Relaxed structures: P63mc Ru7B3(11-20) on P212121 BeO2H2(001)

1 cell of Ru7B3(11-20) on 3 of BeO2H2(001), with [0001] along [010]; the film is strained by +3.0% and −2.9% in the plane and +0.1% along its normal. The learned potential PET-MAD placed the film on the substrate, for up to three pairs of terminations. DFT then relaxed up to 6 Å on each side of the interface, with the rest of the substrate held and the rest of the film rigid, and the same atoms of each slab alone.

The interface (24 B, 30 Be, 60 H, 60 O and 56 Ru atoms), relaxed in r2SCAN+rVV10:
230
Lattice="0 4.5644 0 -13.2957 0 0 0 0 46.08" pbc="T T F"
H -9.642 2.675 7.13
H -5.21 2.675 7.13
H -0.778 2.675 7.13
O -9.426 1.785 7.417
O -4.994 1.785 7.417
O -0.562 1.785 7.417
Be -10.527 1.133 8.216
Be -6.095 1.133 8.216
Be -1.663 1.133 8.216
H -12.565 1.938 8.254
H -8.133 1.938 8.254
H -3.701 1.938 8.254
O -10.325 4.243 8.688
O -5.893 4.243 8.688
O -1.461 4.243 8.688
O -11.729 1.91 8.824
O -7.297 1.91 8.824
O -2.865 1.91 8.824
H -9.39 4.068 8.897
H -4.958 4.068 8.897
H -0.526 4.068 8.897
Be -11.227 3.239 9.602
Be -6.795 3.239 9.602
Be -2.363 3.239 9.602
H -12.311 0.481 9.992
H -7.879 0.481 9.992
H -3.447 0.481 9.992
O -12.472 4.101 10.156
O -8.04 4.101 10.156
O -3.608 4.101 10.156
O -10.262 2.744 10.827
O -5.831 2.744 10.827
O -1.399 2.744 10.827
H -10.063 1.801 10.975
H -5.631 1.801 10.975
H -1.199 1.801 10.975
Be -9.024 3.645 11.374
Be -4.592 3.645 11.374
Be -0.16 3.645 11.374
H -11.664 2.614 11.981
H -7.232 2.614 11.981
H -2.8 2.614 11.981
O -9.603 0.413 12.088
O -5.171 0.413 12.088
O -0.74 0.413 12.088
O -12.556 2.695 12.379
O -8.124 2.695 12.379
O -3.692 2.695 12.379
H -10.496 0.332 12.487
H -6.064 0.332 12.487
H -1.632 0.332 12.487
Be -13.137 1.366 13.092
Be -8.706 1.366 13.092
Be -4.274 1.366 13.092
H -12.104 4.073 13.484
H -7.672 4.073 13.484
H -3.24 4.073 13.484
O -11.9 0.455 13.636
O -7.468 0.455 13.636
O -3.037 0.455 13.636
O -9.684 1.827 14.311
O -5.252 1.827 14.311
O -0.821 1.827 14.311
H -9.888 2.773 14.462
H -5.456 2.773 14.462
H -1.024 2.773 14.462
Be -10.921 0.917 14.855
Be -6.489 0.917 14.855
Be -2.058 0.917 14.855
H -12.712 1.95 15.46
H -8.28 1.95 15.46
H -3.848 1.95 15.46
O -10.34 4.152 15.567
O -5.908 4.152 15.567
O -1.476 4.152 15.567
O -11.819 1.87 15.858
O -7.387 1.87 15.858
O -2.955 1.87 15.858
H -9.448 4.232 15.965
H -5.016 4.232 15.965
H -0.584 4.232 15.965
Be -11.238 3.199 16.57
Be -6.806 3.199 16.57
Be -2.374 3.199 16.57
H -12.271 0.491 16.963
H -7.84 0.491 16.963
H -3.408 0.491 16.963
O -12.475 4.11 17.114
O -8.043 4.11 17.114
O -3.611 4.11 17.114
O -10.259 2.737 17.79
O -5.827 2.737 17.79
O -1.395 2.737 17.79
H -10.055 1.791 17.941
H -5.624 1.791 17.941
H -1.192 1.791 17.941
Be -9.022 3.648 18.333
Be -4.59 3.648 18.333
Be -0.158 3.648 18.333
H -11.664 2.614 18.938
H -7.232 2.614 18.938
H -2.8 2.614 18.938
O -9.603 0.413 19.046
O -5.171 0.413 19.046
O -0.74 0.413 19.046
O -12.556 2.695 19.337
O -8.124 2.695 19.337
O -3.692 2.695 19.337
H -10.496 0.332 19.444
H -6.064 0.332 19.444
H -1.632 0.332 19.444
Be -13.129 1.364 20.035
Be -4.28 1.365 20.041
Be -8.704 1.365 20.075
H -3.229 4.095 20.433
O -3.032 0.478 20.547
H -12.097 4.085 20.472
H -7.675 4.068 20.452
O -7.467 0.442 20.625
O -11.898 0.466 20.604
O -0.811 1.846 21.234
O -9.692 1.816 21.285
O -5.25 1.776 21.304
H -1.018 2.793 21.382
H -5.479 2.71 21.465
H -9.829 2.757 21.485
Be -2.045 0.952 21.749
Be -10.94 0.957 21.834
Be -6.502 0.878 21.87
H -3.855 1.981 22.34
H -12.782 1.965 22.358
O -1.502 4.158 22.419
O -10.445 4.196 22.628
H -8.299 1.679 22.727
O -11.878 1.979 22.748
O -2.941 1.967 22.704
O -6.014 4.106 22.667
O -7.352 1.853 22.842
H -0.64 4.266 22.919
H -9.595 4.222 23.144
H -5.137 4.191 23.148
Be -2.523 3.356 23.343
Be -7.106 3.26 23.422
Be -11.525 3.354 23.427
H -3.434 0.655 23.572
H -12.401 0.628 23.771
O -12.737 4.274 23.836
O -3.69 4.29 23.77
O -8.355 3.875 24.091
H -8.181 0.139 24.584
Ru -0.446 4.288 25.735
Ru -1.478 2.004 25.823
Ru -9.39 2.877 25.832
B -10.25 1.045 25.913
Ru -12.124 2.092 25.93
Ru -3.229 4.341 25.866
Ru -5.899 0.605 25.953
B -5.151 3.219 25.963
Ru -6.909 2.937 27.15
Ru -8.46 0.665 27.155
Ru -4.029 1.987 27.185
Ru -11.259 4.294 27.16
B -13.075 0.856 27.337
B -2.28 3.183 27.313
B -8.957 3.241 27.819
B -6.418 0.929 27.86
Ru -1.836 0.609 28.055
Ru -10.673 2.024 28.077
Ru -0.226 2.91 28.051
Ru -4.612 4.291 28.091
Ru -12.707 0.589 29.453
B -3.548 0.977 29.471
Ru -8.206 2.076 29.474
Ru -5.477 2.066 29.464
Ru -2.62 2.887 29.461
B -11.801 3.243 29.456
Ru -9.872 4.354 29.468
Ru -7.15 4.351 29.488
Ru -1.838 0.626 30.837
Ru -10.709 2.078 30.845
Ru -0.21 2.893 30.831
Ru -4.641 4.351 30.845
B -6.419 0.955 31.079
B -8.915 3.229 31.081
B -13.063 0.954 31.57
B -2.264 3.229 31.57
Ru -8.488 0.622 31.81
Ru -4.054 2.074 31.805
Ru -6.857 2.895 31.816
Ru -11.288 4.353 31.807
Ru -6.035 0.597 33.191
B -10.183 0.964 33.19
Ru -12.102 2.066 33.192
Ru -1.57 2.061 33.191
Ru -9.315 2.901 33.191
B -5.144 3.257 33.186
Ru -3.216 4.346 33.19
Ru -0.473 4.353 33.19
Ru -8.483 0.651 34.575
Ru -4.048 2.067 34.562
Ru -6.856 2.926 34.575
Ru -11.288 4.351 34.57
B -13.068 0.958 34.777
B -2.265 3.234 34.78
B -6.407 0.939 35.253
B -8.924 3.221 35.252
Ru -1.837 0.61 35.533
Ru -10.716 2.075 35.531
Ru -0.202 2.895 35.535
Ru -4.622 4.354 35.527
Ru -5.555 2.081 36.846
Ru -9.772 4.363 36.848
Ru -12.742 0.597 36.853
B -3.547 1.007 36.919
Ru -8.222 2.084 36.931
Ru -2.599 2.878 36.853
B -11.784 3.295 36.923
Ru -7.109 4.367 36.932
Ru -10.706 1.957 38.247
Ru -4.626 4.239 38.242
Ru -1.844 0.549 38.309
Ru -0.202 2.828 38.314
B -6.365 0.77 38.847
B -8.961 3.049 38.846
B -13.045 0.791 38.907
B -2.286 3.073 38.906
Ru -8.518 0.59 38.998
Ru -4.092 1.971 39.004
Ru -6.811 2.87 38.997
Ru -11.241 4.255 39.002

The strained slab of P63mc Ru7B3(11-20) alone (24 B and 56 Ru atoms), relaxed in r2SCAN+rVV10:
80
Lattice="0 4.5644 0 -13.2957 0 0 0 0 26.88" pbc="T T F"
Ru -5.946 0.561 6.888
B -10.25 0.978 6.862
Ru -1.535 2.031 6.852
Ru -12.153 2.069 6.898
Ru -9.418 2.843 6.887
B -5.112 3.26 6.859
Ru -0.536 4.313 6.853
Ru -3.21 4.351 6.898
Ru -8.461 0.633 8.106
Ru -4.118 1.994 8.131
Ru -6.9 2.917 8.106
Ru -11.245 4.276 8.133
B -13.023 0.913 8.343
B -2.339 3.195 8.344
B -6.422 0.942 8.827
B -8.94 3.223 8.827
Ru -1.825 0.644 9.057
Ru -10.702 2.015 9.082
Ru -0.242 2.924 9.056
Ru -4.66 4.298 9.082
B -3.548 0.952 10.445
B -11.813 3.24 10.441
Ru -12.712 0.601 10.45
Ru -8.216 2.068 10.463
Ru -5.473 2.062 10.46
Ru -2.654 2.883 10.452
Ru -9.885 4.345 10.464
Ru -7.143 4.35 10.463
Ru -1.848 0.625 11.828
Ru -10.72 2.077 11.836
Ru -0.221 2.892 11.822
Ru -4.651 4.35 11.836
B -6.429 0.954 12.07
B -8.926 3.228 12.072
B -13.074 0.953 12.561
B -2.275 3.228 12.561
Ru -8.498 0.621 12.801
Ru -4.064 2.072 12.796
Ru -6.868 2.894 12.807
Ru -11.298 4.352 12.798
Ru -6.045 0.596 14.182
B -10.193 0.963 14.182
Ru -12.113 2.064 14.184
Ru -1.58 2.06 14.182
Ru -9.325 2.9 14.182
B -5.154 3.256 14.177
Ru -3.227 4.345 14.181
Ru -0.483 4.352 14.181
Ru -8.493 0.65 15.566
Ru -4.059 2.066 15.553
Ru -6.867 2.925 15.566
Ru -11.299 4.349 15.561
B -13.079 0.957 15.768
B -2.276 3.233 15.771
B -6.418 0.938 16.244
B -8.934 3.22 16.244
Ru -1.848 0.609 16.524
Ru -10.727 2.074 16.523
Ru -0.212 2.894 16.526
Ru -4.632 4.353 16.518
Ru -12.753 0.596 17.844
Ru -5.565 2.08 17.837
Ru -2.61 2.877 17.844
Ru -9.783 4.362 17.839
B -3.558 1.006 17.91
Ru -8.233 2.083 17.922
B -11.794 3.294 17.915
Ru -7.119 4.365 17.923
Ru -10.716 1.956 19.238
Ru -4.636 4.238 19.234
Ru -1.855 0.548 19.3
Ru -0.213 2.827 19.305
B -6.375 0.768 19.838
B -8.971 3.048 19.837
B -13.055 0.79 19.898
B -2.296 3.072 19.897
Ru -8.528 0.589 19.99
Ru -4.102 1.97 19.995
Ru -6.821 2.869 19.988
Ru -11.252 4.254 19.993

The interface (24 B, 30 Be, 60 H, 60 O and 56 Ru atoms), relaxed in r2SCAN+rVV10:
230
Lattice="0 4.5644 0 -13.2957 0 0 0 0 46.08" pbc="T T F"
H -12.62 1.941 6.877
H -8.188 1.941 6.877
H -3.756 1.941 6.877
O -11.839 1.761 7.403
O -7.407 1.761 7.403
O -2.976 1.761 7.403
H -12.191 0.419 8.191
H -7.759 0.419 8.191
H -3.327 0.419 8.191
Be -11.405 2.905 8.28
Be -6.973 2.905 8.28
Be -2.541 2.905 8.28
O -12.308 4.099 8.639
O -7.876 4.099 8.639
O -3.444 4.099 8.639
O -10.155 2.715 9.189
O -5.723 2.715 9.189
O -1.291 2.715 9.189
H -9.883 1.787 9.314
H -5.451 1.787 9.314
H -1.019 1.787 9.314
Be -8.952 3.678 9.75
Be -4.52 3.678 9.75
Be -0.088 3.678 9.75
O -9.563 0.407 10.489
O -5.131 0.407 10.489
O -0.699 0.407 10.489
H -11.628 2.579 10.526
H -7.196 2.579 10.526
H -2.765 2.579 10.526
H -10.474 0.318 10.818
H -6.043 0.318 10.818
H -1.611 0.318 10.818
O -12.547 2.691 10.816
O -8.115 2.691 10.816
O -3.683 2.691 10.816
Be -13.139 1.354 11.52
Be -8.707 1.354 11.52
Be -4.276 1.354 11.52
H -12.104 4.073 11.911
H -7.672 4.073 11.911
H -3.24 4.073 11.911
O -11.9 0.455 12.062
O -7.468 0.455 12.062
O -3.037 0.455 12.062
O -9.684 1.827 12.738
O -5.252 1.827 12.738
O -0.821 1.827 12.738
H -9.888 2.773 12.889
H -5.456 2.773 12.889
H -1.024 2.773 12.889
Be -10.921 0.917 13.282
Be -6.489 0.917 13.282
Be -2.058 0.917 13.282
H -12.712 1.95 13.887
H -8.28 1.95 13.887
H -3.848 1.95 13.887
O -10.34 4.152 13.994
O -5.908 4.152 13.994
O -1.476 4.152 13.994
O -11.819 1.87 14.285
O -7.387 1.87 14.285
O -2.955 1.87 14.285
H -9.448 4.232 14.392
H -5.016 4.232 14.392
H -0.584 4.232 14.392
Be -11.238 3.199 14.997
Be -6.806 3.199 14.997
Be -2.374 3.199 14.997
H -12.271 0.491 15.39
H -7.84 0.491 15.39
H -3.408 0.491 15.39
O -12.475 4.11 15.541
O -8.043 4.11 15.541
O -3.611 4.11 15.541
O -10.259 2.737 16.217
O -5.827 2.737 16.217
O -1.395 2.737 16.217
H -10.055 1.791 16.368
H -5.624 1.791 16.368
H -1.192 1.791 16.368
Be -9.022 3.648 16.76
Be -4.59 3.648 16.76
Be -0.158 3.648 16.76
H -11.664 2.614 17.365
H -7.232 2.614 17.365
H -2.8 2.614 17.365
O -9.603 0.413 17.473
O -5.171 0.413 17.473
O -0.74 0.413 17.473
O -12.556 2.695 17.764
O -8.124 2.695 17.764
O -3.692 2.695 17.764
H -10.496 0.332 17.871
H -6.064 0.332 17.871
H -1.632 0.332 17.871
Be -13.137 1.366 18.476
Be -8.706 1.366 18.476
Be -4.274 1.366 18.476
H -12.104 4.073 18.869
H -7.672 4.073 18.869
H -3.24 4.073 18.869
O -11.9 0.455 19.02
O -7.468 0.455 19.02
O -3.037 0.455 19.02
O -9.684 1.827 19.695
O -5.252 1.827 19.695
O -0.821 1.827 19.695
H -9.879 2.771 19.837
H -5.454 2.77 19.838
H -0.994 2.776 19.842
Be -6.497 0.923 20.242
Be -2.042 0.911 20.216
Be -10.938 0.951 20.258
H -3.828 1.936 20.907
H -8.271 1.955 20.934
O -5.909 4.149 20.949
O -1.438 4.135 20.901
H -12.691 1.996 21.034
O -10.327 4.2 20.991
H -4.994 4.257 21.245
H -0.543 4.281 21.248
O -2.927 1.812 21.261
O -11.757 1.928 21.299
O -7.366 1.855 21.279
H -9.416 4.325 21.293
Be -2.233 3.098 21.934
Be -6.701 3.125 22.013
Be -11.159 3.23 22.062
H -3.311 0.425 22.298
H -7.602 0.462 22.52
H -12.132 0.543 22.6
O -3.425 4.051 22.572
O -7.815 4.096 22.728
O -12.365 4.166 22.69
O -1.085 2.595 22.931
O -5.531 2.563 22.969
O -10.088 2.841 23.185
H -5.542 1.678 23.395
H -1.201 1.753 23.445
H -9.976 1.929 23.56
Be -4.574 3.631 23.571
Be -0.302 3.773 23.577
Be -9.065 3.898 23.648
H -2.202 0.037 23.808
O -1.303 0.313 24.058
O -5.309 0.281 24.236
O -9.595 0.618 24.34
H -6.189 4.559 24.545
H -10.438 0.45 24.819
Ru -8.518 1.353 26.118
Ru -3.125 2.209 26.136
B -7.689 3.21 26.148
Ru -1.419 4.43 26.137
Ru -4.17 4.488 26.067
B -12.774 0.957 26.206
Ru -5.802 2.15 26.189
Ru -12.001 3.605 26.168
Ru -11.011 1.272 27.425
Ru -0.585 2.222 27.43
Ru -9.469 3.548 27.412
Ru -6.677 4.469 27.431
B -2.332 1.007 27.608
B -4.873 3.316 27.616
B -8.96 0.97 28.093
B -11.51 3.273 28.121
Ru -2.793 3.588 28.334
Ru -13.279 4.484 28.334
Ru -4.393 1.315 28.362
Ru -7.228 2.171 28.364
B -6.124 0.953 29.741
Ru -1.982 1.322 29.733
Ru -12.442 2.141 29.728
Ru -9.708 2.132 29.744
B -1.074 3.247 29.73
Ru -5.197 3.62 29.74
Ru -8.05 4.418 29.749
Ru -10.764 4.416 29.757
Ru -4.412 1.3 31.111
Ru -7.215 2.139 31.119
Ru -2.784 3.596 31.104
Ru -13.284 4.412 31.119
B -8.993 0.971 31.353
B -11.49 3.261 31.355
B -2.342 0.971 31.844
B -4.838 3.26 31.844
Ru -11.062 1.303 32.084
Ru -0.566 2.137 32.081
Ru -9.432 3.595 32.09
Ru -6.628 4.416 32.079
B -12.757 0.962 33.464
Ru -8.609 1.328 33.465
Ru -5.79 2.143 33.464
Ru -3.047 2.136 33.464
B -7.718 3.233 33.46
Ru -11.889 3.589 33.464
Ru -4.144 4.429 33.465
Ru -1.381 4.424 33.466
Ru -11.057 1.275 34.849
Ru -0.567 2.139 34.844
Ru -9.431 3.564 34.849
Ru -6.623 4.423 34.836
B -2.347 0.968 35.051
B -4.84 3.255 35.053
B -8.982 0.986 35.526
B -11.498 3.268 35.526
Ru -4.412 1.315 35.807
Ru -7.196 2.135 35.8
Ru -2.776 3.594 35.808
Ru -13.29 4.415 35.805
Ru -2.021 1.328 37.127
Ru -12.347 2.127 37.121
Ru -5.173 3.611 37.127
Ru -8.129 4.408 37.119
B -6.121 0.918 37.193
Ru -9.683 2.123 37.206
B -1.062 3.195 37.197
Ru -10.797 4.405 37.204
Ru -7.2 2.251 38.516
Ru -13.28 4.533 38.521
Ru -4.418 1.376 38.583
Ru -2.776 3.661 38.587
B -8.939 1.156 39.12
B -11.535 3.441 39.119
B -2.323 1.134 39.181
B -4.86 3.416 39.18
Ru -11.092 1.335 39.272
Ru -0.52 2.234 39.276
Ru -9.385 3.62 39.271
Ru -6.666 4.519 39.277

The interface (24 B, 30 Be, 60 H, 60 O and 56 Ru atoms), relaxed in r2SCAN+rVV10:
230
Lattice="0 4.5644 0 -13.2957 0 0 0 0 44.8" pbc="T T F"
H -9.642 2.675 6.519
H -5.21 2.675 6.519
H -0.778 2.675 6.519
O -9.426 1.785 6.806
O -4.994 1.785 6.806
O -0.562 1.785 6.806
Be -10.527 1.133 7.604
Be -6.095 1.133 7.604
Be -1.663 1.133 7.604
H -12.565 1.938 7.643
H -8.133 1.938 7.643
H -3.701 1.938 7.643
O -10.325 4.243 8.077
O -5.893 4.243 8.077
O -1.461 4.243 8.077
O -11.729 1.91 8.213
O -7.297 1.91 8.213
O -2.865 1.91 8.213
H -9.39 4.068 8.286
H -4.958 4.068 8.286
H -0.526 4.068 8.286
Be -11.227 3.239 8.991
Be -6.795 3.239 8.991
Be -2.363 3.239 8.991
H -12.311 0.481 9.381
H -7.879 0.481 9.381
H -3.447 0.481 9.381
O -12.472 4.101 9.545
O -8.04 4.101 9.545
O -3.608 4.101 9.545
O -10.262 2.744 10.216
O -5.831 2.744 10.216
O -1.399 2.744 10.216
H -10.063 1.801 10.364
H -5.631 1.801 10.364
H -1.199 1.801 10.364
Be -9.024 3.645 10.762
Be -4.592 3.645 10.762
Be -0.16 3.645 10.762
H -11.664 2.614 11.37
H -7.232 2.614 11.37
H -2.8 2.614 11.37
O -9.603 0.413 11.477
O -5.171 0.413 11.477
O -0.74 0.413 11.477
O -12.556 2.695 11.768
O -8.124 2.695 11.768
O -3.692 2.695 11.768
H -10.496 0.332 11.875
H -6.064 0.332 11.875
H -1.632 0.332 11.875
Be -13.137 1.366 12.48
Be -8.706 1.366 12.48
Be -4.274 1.366 12.48
H -12.104 4.073 12.873
H -7.672 4.073 12.873
H -3.24 4.073 12.873
O -11.9 0.455 13.024
O -7.468 0.455 13.024
O -3.037 0.455 13.024
O -9.684 1.827 13.7
O -5.252 1.827 13.7
O -0.821 1.827 13.7
H -9.888 2.773 13.851
H -5.456 2.773 13.851
H -1.024 2.773 13.851
Be -10.921 0.917 14.243
Be -6.489 0.917 14.243
Be -2.058 0.917 14.243
H -12.712 1.95 14.848
H -8.28 1.95 14.848
H -3.848 1.95 14.848
O -10.34 4.152 14.956
O -5.908 4.152 14.956
O -1.476 4.152 14.956
O -11.819 1.87 15.247
O -7.387 1.87 15.247
O -2.955 1.87 15.247
H -9.448 4.232 15.354
H -5.016 4.232 15.354
H -0.584 4.232 15.354
Be -11.238 3.199 15.959
Be -6.806 3.199 15.959
Be -2.374 3.199 15.959
H -12.271 0.491 16.352
H -7.84 0.491 16.352
H -3.408 0.491 16.352
O -12.475 4.11 16.503
O -8.043 4.11 16.503
O -3.611 4.11 16.503
O -10.259 2.737 17.178
O -5.827 2.737 17.178
O -1.395 2.737 17.178
H -10.055 1.791 17.33
H -5.624 1.791 17.33
H -1.192 1.791 17.33
Be -9.022 3.648 17.722
Be -4.59 3.648 17.722
Be -0.158 3.648 17.722
H -11.664 2.614 18.327
H -7.232 2.614 18.327
H -2.8 2.614 18.327
O -9.603 0.413 18.434
O -5.171 0.413 18.434
O -0.74 0.413 18.434
O -12.556 2.695 18.726
O -8.124 2.695 18.726
O -3.692 2.695 18.726
H -10.496 0.332 18.833
H -6.064 0.332 18.833
H -1.632 0.332 18.833
Be -13.138 1.367 19.432
Be -8.699 1.369 19.436
Be -4.278 1.357 19.448
H -3.235 4.08 19.805
O -3.024 0.458 19.936
H -12.074 4.118 19.896
H -7.697 4.07 19.851
O -7.5 0.444 20.027
O -11.866 0.5 19.993
O -5.283 1.735 20.709
O -0.802 1.8 20.667
O -9.65 1.895 20.653
H -1.044 2.738 20.814
H -9.829 2.844 20.769
H -5.485 2.669 20.91
Be -2.061 0.888 21.181
Be -10.896 1.034 21.196
Be -6.534 0.842 21.277
H -12.712 2.078 21.705
H -3.892 1.807 21.825
H -8.318 1.914 21.846
O -1.556 4.096 21.889
O -6.062 4.055 22.038
O -10.346 4.274 21.978
O -2.955 1.878 22.095
O -11.802 2.091 22.087
O -7.446 1.828 22.288
H -0.688 4.231 22.386
H -5.148 4.138 22.464
H -9.511 4.339 22.481
Be -2.603 3.263 22.719
Be -11.465 3.465 22.792
H -12.397 0.758 22.898
Be -6.978 3.174 23.005
O -12.677 4.398 23.06
O -3.848 4.09 23.177
H -7.851 0.56 23.349
H -3.595 0.448 23.367
O -8.142 4.188 23.541
B -8.63 4.023 24.964
Ru -4.067 3.189 25.115
Ru -12.89 0.028 25.187
Ru -10.202 0.937 25.2
B -5.897 2.152 25.176
Ru -1.365 2.315 25.197
B -12.479 2.159 25.433
B -1.75 4.411 25.441
Ru -10.652 3.223 25.949
Ru -6.231 0.098 25.978
Ru -3.511 0.944 26.029
Ru -7.905 2.333 25.977
Ru -8.615 0.017 27.234
Ru -11.667 0.825 27.327
Ru -1.017 0.86 27.308
B -9.676 1.81 27.302
Ru -5.537 2.296 27.301
Ru -13.237 3.141 27.284
Ru -2.618 3.142 27.313
B -4.597 4.174 27.264
Ru -6.288 0.026 28.67
Ru -3.506 0.839 28.66
Ru -7.932 2.337 28.661
Ru -10.733 3.111 28.657
B -12.498 1.976 28.919
B -1.722 4.25 28.923
B -5.875 1.995 29.397
B -8.376 4.29 29.353
Ru -10.145 0.842 29.597
Ru -4.078 3.135 29.621
Ru -1.264 2.288 29.656
Ru -12.961 4.559 29.659
Ru -2.099 0.038 31.004
Ru -7.661 0.846 31.003
Ru -4.918 0.854 31.004
B -2.99 1.943 31
Ru -12.115 2.299 31.004
Ru -9.327 3.134 31.006
Ru -6.564 3.139 31.005
B -11.247 4.236 31.004
Ru -12.944 0.01 32.381
Ru -10.141 0.849 32.39
Ru -1.276 2.307 32.375
Ru -4.072 3.122 32.389
B -5.866 1.971 32.625
B -8.363 4.245 32.624
B -12.517 1.971 33.114
B -1.718 4.245 33.114
Ru -10.728 3.126 33.349
Ru -6.294 0.013 33.355
Ru -3.494 0.847 33.351
Ru -7.924 2.305 33.361
Ru -8.756 0.028 34.714
Ru -11.56 0.848 34.719
Ru -1.015 0.858 34.719
B -9.637 1.944 34.711
Ru -5.463 2.311 34.709
Ru -13.216 3.141 34.719
Ru -2.671 3.13 34.722
B -4.592 4.231 34.71
Ru -6.285 0.001 36.079
Ru -3.484 0.874 36.096
Ru -7.937 2.283 36.083
Ru -10.744 3.152 36.094
B -12.551 1.958 36.348
B -1.679 4.241 36.35
B -5.857 1.972 36.798
B -8.361 4.25 36.81
Ru -10.133 0.891 37.049
Ru -4.091 3.177 37.048
Ru -1.28 2.242 37.085
Ru -12.949 4.52 37.08
Ru -9.284 3.096 38.249
Ru -2.261 0.014 38.263
Ru -4.956 0.821 38.251
Ru -7.623 0.914 38.29
B -3.043 1.914 38.297
Ru -11.965 2.293 38.258
Ru -6.615 3.193 38.276
B -11.193 4.201 38.298

The strained slab of P63mc Ru7B3(11-20) alone (24 B and 56 Ru atoms), relaxed in r2SCAN+rVV10:
80
Lattice="0 4.5644 0 -13.2957 0 0 0 0 26.88" pbc="T T F"
Ru -12.872 0.083 6.886
Ru -10.197 0.937 6.869
B -5.794 2.028 6.93
Ru -1.383 2.365 6.887
Ru -4.057 3.221 6.869
B -8.46 4.309 6.93
B -12.493 2.205 7.047
B -1.761 4.487 7.048
Ru -6.317 0.104 7.635
Ru -7.936 2.385 7.635
Ru -3.557 0.949 7.667
Ru -10.698 3.23 7.665
Ru -8.685 0.038 8.997
Ru -11.655 0.864 9.023
Ru -1.029 0.89 8.965
B -9.663 1.886 8.987
Ru -5.568 2.323 8.998
Ru -2.601 3.148 9.024
Ru -13.226 3.172 8.965
B -4.592 4.172 8.988
Ru -6.32 0.061 10.348
Ru -3.506 0.863 10.344
Ru -7.934 2.342 10.346
Ru -10.747 3.142 10.34
B -12.525 1.993 10.606
B -1.733 4.276 10.607
B -5.882 2.004 11.097
B -8.374 4.279 11.098
Ru -12.976 0.017 11.349
Ru -10.161 0.869 11.306
Ru -1.276 2.302 11.349
Ru -4.093 3.155 11.309
Ru -2.113 0.061 12.7
Ru -7.675 0.87 12.699
Ru -4.931 0.877 12.699
B -3.004 1.966 12.695
Ru -12.129 2.322 12.699
Ru -9.341 3.158 12.701
Ru -6.578 3.162 12.7
B -11.26 4.259 12.699
Ru -12.957 0.033 14.077
Ru -10.155 0.872 14.085
Ru -1.289 2.33 14.071
Ru -4.086 3.145 14.085
B -5.88 1.994 14.321
B -8.377 4.268 14.319
B -12.531 1.994 14.81
B -1.732 4.269 14.81
Ru -3.507 0.87 15.047
Ru -10.742 3.149 15.045
Ru -6.308 0.036 15.05
Ru -7.938 2.328 15.056
Ru -8.769 0.051 16.41
Ru -11.573 0.871 16.415
Ru -1.029 0.881 16.415
B -9.65 1.967 16.407
Ru -5.477 2.334 16.405
Ru -13.23 3.164 16.414
Ru -2.685 3.153 16.418
B -4.605 4.254 16.405
Ru -6.299 0.024 17.774
Ru -3.498 0.897 17.792
Ru -7.951 2.306 17.779
Ru -10.758 3.176 17.79
B -12.565 1.981 18.044
B -1.693 4.264 18.046
B -5.871 1.995 18.494
B -8.375 4.273 18.505
Ru -10.146 0.914 18.745
Ru -4.105 3.2 18.744
Ru -1.293 2.265 18.78
Ru -12.963 4.543 18.775
Ru -4.97 0.844 19.946
Ru -9.298 3.119 19.945
Ru -2.275 0.037 19.958
Ru -7.637 0.937 19.986
B -3.057 1.937 19.992
Ru -11.979 2.317 19.954
Ru -6.629 3.216 19.972
B -11.206 4.224 19.994
